Relaxed structures: Ba3Cu2O5

In Ba3Cu2O5, every Cu atom was replaced by Mn or Zn. Each began in the structure of Ba3Cu2O5, and the atoms and the lattice relaxed within its symmetry.

Ba3Cu2O5 (Immm), relaxed in r2SCAN+rVV10:
{"group": "Immm", "cell": {"a": 3.788, "b": 4.049, "c": 20.878}, "sites": [["Ba", "2a", 0, 0, 0], ["Ba", "4i", 0, 0, 0.1846], ["Cu", "4i", 0, 0, 0.4065], ["O", "2c", 0, 0, 0.5], ["O", "4i", 0, 0, 0.3145], ["O", "4j", 0, 0.5, 0.4051]]}

Ba3Cu2O5 (Immm), relaxed in HSE06:
{"group": "Immm", "cell": {"a": 3.783, "b": 4.085, "c": 20.984}, "sites": [["Ba", "2a", 0, 0, 0], ["Ba", "4i", 0, 0, 0.1843], ["Cu", "4i", 0, 0, 0.4065], ["O", "2c", 0, 0, 0.5], ["O", "4i", 0, 0, 0.3146], ["O", "4j", 0, 0.5, 0.4052]]}

Ba3Cu2O5 (Immm), relaxed in HISS:
{"group": "Immm", "cell": {"a": 3.772, "b": 4.067, "c": 20.923}, "sites": [["Ba", "2a", 0, 0, 0], ["Ba", "4i", 0, 0, 0.1844], ["Cu", "4i", 0, 0, 0.4067], ["O", "2c", 0, 0, 0.5], ["O", "4i", 0, 0, 0.315], ["O", "4j", 0, 0.5, 0.4055]]}

Ba3Mn2O5 (Immm), spin-polarized, not the ground state, unstable to distortion according to a learned potential, relaxed in PBEsol:
{"group": "Immm", "cell": {"a": 3.893, "b": 3.913, "c": 20.777}, "sites": [["Ba", "2a", 0, 0, 0], ["Ba", "4i", 0, 0, 0.1838], ["Mn", "4i", 0, 0, 0.4063], ["O", "2c", 0, 0, 0.5], ["O", "4i", 0, 0, 0.3151], ["O", "4j", 0, 0.5, 0.4057]]}

Ba3Mn2O5 (Immm), spin-polarized, not the ground state, unstable to distortion according to a learned potential, relaxed in r2SCAN+rVV10:
{"group": "Immm", "cell": {"a": 3.894, "b": 3.965, "c": 20.992}, "sites": [["Ba", "2a", 0, 0, 0], ["Ba", "4i", 0, 0, 0.1845], ["Mn", "4i", 0, 0, 0.4063], ["O", "2c", 0, 0, 0.5], ["O", "4i", 0, 0, 0.3148], ["O", "4j", 0, 0.5, 0.4056]]}

Ba3Mn2O5 (Immm), spin-polarized, not the ground state, unstable to distortion according to a learned potential, relaxed in HSE06:
{"group": "Immm", "cell": {"a": 3.901, "b": 3.989, "c": 21.075}, "sites": [["Ba", "2a", 0, 0, 0], ["Ba", "4i", 0, 0, 0.1842], ["Mn", "4i", 0, 0, 0.4065], ["O", "2c", 0, 0, 0.5], ["O", "4i", 0, 0, 0.3151], ["O", "4j", 0, 0.5, 0.4057]]}

Ba3Mn2O5 (Immm), spin-polarized, not the ground state, unstable to distortion according to a learned potential, relaxed in HISS:
{"group": "Immm", "cell": {"a": 3.903, "b": 3.956, "c": 20.989}, "sites": [["Ba", "2a", 0, 0, 0], ["Ba", "4i", 0, 0, 0.1844], ["Mn", "4i", 0, 0, 0.4067], ["O", "2c", 0, 0, 0.5], ["O", "4i", 0, 0, 0.3154], ["O", "4j", 0, 0.5, 0.4059]]}

Ba3Zn2O5 (Immm), unstable to distortion according to a learned potential, relaxed in PBEsol:
{"group": "Immm", "cell": {"a": 3.688, "b": 4.204, "c": 21.207}, "sites": [["Ba", "2a", 0, 0, 0], ["Ba", "4i", 0, 0, 0.1862], ["O", "2c", 0, 0, 0.5], ["O", "4i", 0, 0, 0.3127], ["O", "4j", 0, 0.5, 0.4043], ["Zn", "4i", 0, 0, 0.4053]]}

Ba3Zn2O5 (Immm), unstable to distortion according to a learned potential, relaxed in r2SCAN+rVV10:
{"group": "Immm", "cell": {"a": 3.706, "b": 4.204, "c": 21.319}, "sites": [["Ba", "2a", 0, 0, 0], ["Ba", "4i", 0, 0, 0.1862], ["O", "2c", 0, 0, 0.5], ["O", "4i", 0, 0, 0.3133], ["O", "4j", 0, 0.5, 0.4047], ["Zn", "4i", 0, 0, 0.4057]]}

Ba3Zn2O5 (Immm), unstable to distortion according to a learned potential, relaxed in HSE06:
{"group": "Immm", "cell": {"a": 3.723, "b": 4.222, "c": 21.396}, "sites": [["Ba", "2a", 0, 0, 0], ["Ba", "4i", 0, 0, 0.186], ["O", "2c", 0, 0, 0.5], ["O", "4i", 0, 0, 0.3131], ["O", "4j", 0, 0.5, 0.4047], ["Zn", "4i", 0, 0, 0.4055]]}

Ba3Zn2O5 (Immm), unstable to distortion according to a learned potential, relaxed in HISS:
{"group": "Immm", "cell": {"a": 3.712, "b": 4.199, "c": 21.322}, "sites": [["Ba", "2a", 0, 0, 0], ["Ba", "4i", 0, 0, 0.1862], ["O", "2c", 0, 0, 0.5], ["O", "4i", 0, 0, 0.3137], ["O", "4j", 0, 0.5, 0.405], ["Zn", "4i", 0, 0, 0.4058]]}

Ba3Mn2O5 (Immm), held on the lattice of Ba3Cu2O5, spin-polarized, relaxed in PBEsol:
{"group": "Immm", "cell": {"a": 3.771, "b": 4.038, "c": 20.759}, "sites": [["Ba", "2a", 0, 0, 0], ["Ba", "4i", 0, 0, 0.1844], ["Mn", "4i", 0, 0, 0.4064], ["O", "2c", 0, 0, 0.5], ["O", "4i", 0, 0, 0.3155], ["O", "4j", 0, 0.5, 0.4053]]}

Ba3Mn2O5 (Immm), held on the lattice of Ba3Cu2O5, spin-polarized, relaxed in r2SCAN+rVV10:
{"group": "Immm", "cell": {"a": 3.788, "b": 4.049, "c": 20.878}, "sites": [["Ba", "2a", 0, 0, 0], ["Ba", "4i", 0, 0, 0.1851], ["Mn", "4i", 0, 0, 0.4062], ["O", "2c", 0, 0, 0.5], ["O", "4i", 0, 0, 0.3149], ["O", "4j", 0, 0.5, 0.4053]]}

Ba3Mn2O5 (Immm), held on the lattice of Ba3Cu2O5, spin-polarized, relaxed in HSE06:
{"group": "Immm", "cell": {"a": 3.783, "b": 4.085, "c": 20.985}, "sites": [["Ba", "2a", 0, 0, 0], ["Ba", "4i", 0, 0, 0.1849], ["Mn", "4i", 0, 0, 0.4062], ["O", "2c", 0, 0, 0.5], ["O", "4i", 0, 0, 0.3149], ["O", "4j", 0, 0.5, 0.4052]]}

Ba3Mn2O5 (Immm), held on the lattice of Ba3Cu2O5, spin-polarized, relaxed in HISS:
{"group": "Immm", "cell": {"a": 3.772, "b": 4.067, "c": 20.923}, "sites": [["Ba", "2a", 0, 0, 0], ["Ba", "4i", 0, 0, 0.1853], ["Mn", "4i", 0, 0, 0.4063], ["O", "2c", 0, 0, 0.5], ["O", "4i", 0, 0, 0.3148], ["O", "4j", 0, 0.5, 0.4052]]}
